Relaxed crystal structures

BaSrAuN (R3m), relaxed in r2SCAN:
{"group": "R3m", "cell": {"a": 3.957, "c": 23.04}, "sites": [["N", "3a", 0, 0, 0], ["Sr", "3a", 0, 0, 0.2738], ["Ba", "3a", 0, 0, 0.7309], ["Au", "3a", 0, 0, 0.5077]]}

BaSrNBr (R3m), relaxed in r2SCAN:
{"group": "R3m", "cell": {"a": 4.021, "c": 22.975}, "sites": [["N", "3a", 0, 0, 0], ["Sr", "3a", 0, 0, 0.2745], ["Ba", "3a", 0, 0, 0.7299], ["Br", "3a", 0, 0, 0.5105]]}
